Relaxed surfaces of TiNbN2 (C2/m)

Miller indices refer to the conventional cell with roughly a = 10.3 Å, b = 3.0 Å, c = 5.3 Å, beta = 99.8°. A slab's termination, or an adsorbate's site, needn't be the most stable one. Unless it was free, the lattice is the bulk crystal's, which may come from another functional.

A (101) slab (16 N, 8 Nb and 8 Ti atoms), relaxed in RPBE:
32
Lattice="3.0749 0 0 0 12.3545 0 0 0 21.5451" pbc="T T F"
N 0 3.014 7.268
N 0 9.191 7.268
N 0 6.009 7.51
N 0 12.186 7.51
Nb 1.537 1.468 7.637
Ti 1.537 4.455 7.615
Nb 1.537 7.645 7.638
Ti 1.537 10.632 7.615
Nb 0 2.882 9.568
Nb 0 9.059 9.568
N 1.537 1.29 9.726
N 1.537 4.487 9.662
Ti 0 5.995 9.684
N 1.537 7.467 9.727
N 1.537 10.664 9.662
Ti 0 12.172 9.683
N 0 6.047 11.819
N 0 12.224 11.818
Ti 1.537 1.341 11.861
N 0 2.849 11.883
Ti 1.537 7.518 11.862
N 0 9.026 11.883
Nb 1.537 4.454 11.977
Nb 1.537 10.632 11.977
Ti 0 2.881 13.93
Nb 0 5.868 13.908
Ti 0 9.059 13.93
Nb 0 12.046 13.907
N 1.537 1.327 14.035
N 1.537 7.504 14.035
N 1.537 4.322 14.277
N 1.537 10.5 14.277
